Relaxed surfaces of Ca2Pd2Ga (C2/c)

Miller indices refer to the conventional cell with roughly a = 9.9 Å, b = 5.7 Å, c = 7.8 Å, beta = 102.9°. A slab's termination, or an adsorbate's site, needn't be the most stable one. Unless it was free, the lattice is the bulk crystal's, which may come from another functional.

A (11-1) slab (8 Ca, 4 Ga and 8 Pd atoms), relaxed in r2SCAN:
20
Lattice="5.6974 0 0 1.3322 8.6086 0 0 0 22.7044" pbc="T T F"
Ca 3.396 2.289 7.651
Ga 3.45 5.59 7.692
Pd 3.544 7.991 8.23
Ca 6.32 6.907 8.287
Pd 4.982 4.239 9.141
Pd 1.994 4.247 9.22
Ca 0.655 1.493 9.788
Pd 3.627 0.552 10.174
Ga 3.513 3.025 10.836
Ca 3.532 6.46 10.761
Ca 6.362 4.463 11.943
Ga 6.38 7.898 11.868
Pd 4.934 1.762 12.53
Ca 2.209 0.821 12.916
Pd 2.202 6.675 13.485
Pd 4.911 6.683 13.563
Ca 3.573 4.015 14.418
Pd 0.651 2.931 14.474
Ga 6.443 5.332 15.012
Ca 5.165 0.025 15.054

A (11-1) slab with H added as an adsorbate (8 Ca, 4 Ga, 1 H and 8 Pd atoms), relaxed in r2SCAN with the first 10 atoms held:
21
Lattice="5.6974 0 0 1.3322 8.6086 0 0 0 22.7044" pbc="T T F"
Ca 3.396 2.289 6.401
Ga 3.45 5.59 6.442
Ca 6.32 6.907 7.037
Pd 3.544 7.991 6.98
Pd 4.982 4.239 7.891
Pd 1.994 4.247 7.97
Ca 0.655 1.493 8.538
Pd 3.627 0.552 8.924
Ca 3.532 6.46 9.511
Ga 3.513 3.025 9.586
Ga 6.416 7.908 10.634
Ca 6.347 4.447 10.683
Pd 4.937 1.775 11.253
Ca 2.249 0.781 11.711
Pd 2.205 6.603 12.206
Pd 4.916 6.666 12.284
Ca 3.57 3.928 13.14
Pd 0.762 2.807 13.317
Ga 6.393 5.245 13.685
Ca 5.347 0.014 13.793
H 1.684 1.463 13.964

A (11-1) slab with H added as an adsorbate (8 Ca, 4 Ga, 1 H and 8 Pd atoms), relaxed in r2SCAN with the first 10 atoms held:
21
Lattice="5.6974 0 0 1.3322 8.6086 0 0 0 22.7044" pbc="T T F"
Ca 3.396 2.289 6.401
Ga 3.45 5.59 6.442
Ca 6.32 6.907 7.037
Pd 3.544 7.991 6.98
Pd 4.982 4.239 7.891
Pd 1.994 4.247 7.97
Ca 0.655 1.493 8.538
Pd 3.627 0.552 8.924
Ca 3.532 6.46 9.511
Ga 3.513 3.025 9.586
Ga 6.417 7.9 10.627
Ca 6.347 4.45 10.683
Pd 4.955 1.777 11.245
Ca 2.258 0.784 11.691
Pd 2.187 6.609 12.226
Pd 4.9 6.669 12.296
Ca 3.548 3.898 13.162
Pd 0.782 2.803 13.274
Ga 6.373 5.255 13.701
Ca 5.272 0.039 13.768
H 2.097 1.845 13.895

A (11-1) slab with H added as an adsorbate (8 Ca, 4 Ga, 1 H and 8 Pd atoms), relaxed in r2SCAN with the first 10 atoms held:
21
Lattice="5.6974 0 0 1.3322 8.6086 0 0 0 22.7044" pbc="T T F"
Ca 3.396 2.289 6.401
Ga 3.45 5.59 6.442
Ca 6.32 6.907 7.037
Pd 3.544 7.991 6.98
Pd 4.982 4.239 7.891
Pd 1.994 4.247 7.97
Ca 0.655 1.493 8.538
Pd 3.627 0.552 8.924
Ca 3.532 6.46 9.511
Ga 3.513 3.025 9.586
Ga 6.398 7.87 10.606
Ca 6.365 4.491 10.676
Pd 5.028 1.752 11.166
Ca 2.226 0.807 11.735
Pd 2.173 6.66 12.243
Pd 4.868 6.643 12.27
Pd 0.615 2.977 13.176
Ca 3.538 3.841 13.166
Ca 4.941 0.153 13.742
H 3.137 1.549 13.733
Ga 6.396 5.368 13.759
